Relaxed surfaces of Cd3TeSSe (P3m1)

Miller indices refer to the conventional cell with roughly a = 4.3 Å, c = 10.7 Å. A slab's termination, or an adsorbate's site, needn't be the most stable one. Unless it was free, the lattice is the bulk crystal's, which may come from another functional.

A (11-20) slab (15 Cd, 5 S, 5 Se and 5 Te atoms), relaxed in r2SCAN+rVV10:
30
Lattice="7.5341 0 0 0 10.6767 0 0 0 23.0797" pbc="T T F"
Te 7.439 2.869 6.649
Se 5.013 9.827 7.075
S 2.562 6.484 7.303
Cd 2.202 4.06 7.531
Cd 7.25 0.305 7.691
Cd 4.791 7.396 7.896
Cd 6.454 3.788 9.114
Te 3.861 2.751 9.29
Cd 3.863 10.605 9.306
Cd 1.338 7.156 9.401
Se 1.317 9.819 9.39
S 6.425 6.326 9.461
Cd 0.043 0.005 11.54
Te 0.038 2.827 11.54
Cd 2.642 3.872 11.54
S 2.614 6.419 11.54
Cd 5.118 7.065 11.54
Se 5.074 9.744 11.54
S 6.425 6.326 13.619
Cd 1.338 7.156 13.679
Se 1.317 9.819 13.689
Te 3.861 2.751 13.79
Cd 3.863 10.605 13.774
Cd 6.454 3.788 13.965
Cd 4.791 7.396 15.184
Cd 7.25 0.305 15.389
Cd 2.202 4.06 15.548
S 2.562 6.484 15.777
Se 5.013 9.827 16.005
Te 7.439 2.869 16.43

A (01-14) slab (15 Cd, 5 S, 5 Se and 5 Te atoms), relaxed in r2SCAN+rVV10 with the first 6 atoms held:
30
Lattice="4.3498 0 0 0 18.4674 0 0 0 23.4212" pbc="T T F"
Cd 2.175 9.465 11.546
S 0 13.998 11.663
Te 0 7.774 11.759
Cd 2.175 15.417 11.834
Se 0 1.554 11.851
Cd 2.175 3.075 11.875
Te 0 1.043 6.948
Se 0 13.866 7.338
S 0 8.048 7.416
Cd 2.175 2.507 7.712
Cd 2.175 9.106 8.014
Cd 2.175 15.077 8.038
Cd 0 6.374 9.29
Te 2.175 4.609 9.478
Cd 0 0.088 9.589
S 2.175 11.068 9.585
Cd 0 12.469 9.569
Se 2.175 17.028 9.752
S 2.175 17.046 13.803
Te 2.175 10.999 13.903
Cd 0 12.768 13.944
Se 2.175 4.6 14.038
Cd 0 18.404 13.967
Cd 0 6.15 14.139
Cd 2.175 2.444 15.533
Cd 2.175 8.812 15.596
Cd 2.175 15.378 15.629
S 0 1.345 16.057
Se 0 7.597 16.321
Te 0 13.996 16.484

A (01-13) slab (15 Cd, 5 S, 5 Se and 5 Te atoms), relaxed in r2SCAN+rVV10 with the first 10 atoms held:
30
Lattice="4.3498 0 0 -2.1749 15.547 0 0 0 26.653" pbc="T T F"
S 0 8.109 11.335
Cd 2.175 9.489 11.702
Se 0 14.046 12.364
Cd 0 0.002 12.602
Te 2.175 4.671 13.145
Cd 0 6.375 13.17
S 2.175 10.847 13.922
Cd 0 12.227 14.289
Se 0 1.237 14.951
Cd 2.175 2.74 15.189
Se 0 8.653 7.069
Te 0 14.307 7.475
Cd 2.175 9.681 7.934
Cd 0 0.082 8.467
S 2.175 5.533 8.837
Cd 0 6.803 8.974
Se 2.175 11.403 9.922
Cd 0 12.902 9.887
Cd 2.175 3.693 10.41
Te 0 1.904 10.524
Te 0 7.62 15.726
Cd 2.175 9.401 16.025
S 0 13.559 16.478
Cd 2.175 14.875 16.769
Cd 0 5.259 17.038
Se 2.175 3.928 17.662
Cd 0 11.676 18.074
Cd 2.175 1.487 18.698
Te 2.175 10.19 18.738
S 0 0.384 19.092

A (10-10) slab (24 Cd, 8 S, 8 Se and 8 Te atoms), relaxed in r2SCAN+rVV10 with the first 20 atoms held:
48
Lattice="8.6997 0 0 0 10.6767 0 0 0 29.4483" pbc="T T F"
Cd 0 3.966 12.213
Cd 4.35 3.966 12.213
S 0 6.491 12.213
S 4.35 6.491 12.213
Cd 2.175 7.172 13.468
Cd 6.525 7.172 13.468
Se 2.175 9.82 13.468
Se 6.525 9.82 13.468
Cd 0 0.003 14.724
Cd 4.35 0.003 14.724
Te 0 2.814 14.724
Te 4.35 2.814 14.724
Cd 2.175 3.966 15.98
Cd 6.525 3.966 15.98
S 2.175 6.491 15.98
S 6.525 6.491 15.98
Cd 0 7.172 17.236
Cd 4.35 7.172 17.236
Se 0 9.82 17.236
Se 4.35 9.82 17.236
Te 0 3.114 6.673
Cd 0 1.076 8.382
Cd 1.753 4.332 8.51
Cd 6.947 4.332 8.51
S 2.188 6.702 8.529
S 6.511 6.702 8.529
Se 4.35 9.96 9.437
Cd 0 7.202 9.672
Cd 4.35 7.327 9.753
Se 0 9.885 10.013
Te 2.187 2.832 10.801
Te 6.513 2.832 10.801
Cd 2.411 10.623 10.982
Cd 6.289 10.623 10.982
Cd 2.155 0.022 18.551
Cd 6.545 0.022 18.551
Te 2.344 2.854 18.574
Te 6.356 2.854 18.574
Cd 0 3.96 19.329
S 4.35 6.308 19.65
S 0 6.45 19.698
Cd 2.274 7.575 20.284
Cd 6.426 7.575 20.284
Cd 4.35 3.784 20.43
Se 2.029 9.953 21.066
Se 6.671 9.953 21.066
Cd 4.35 0.382 21.671
Te 4.35 2.803 22.902
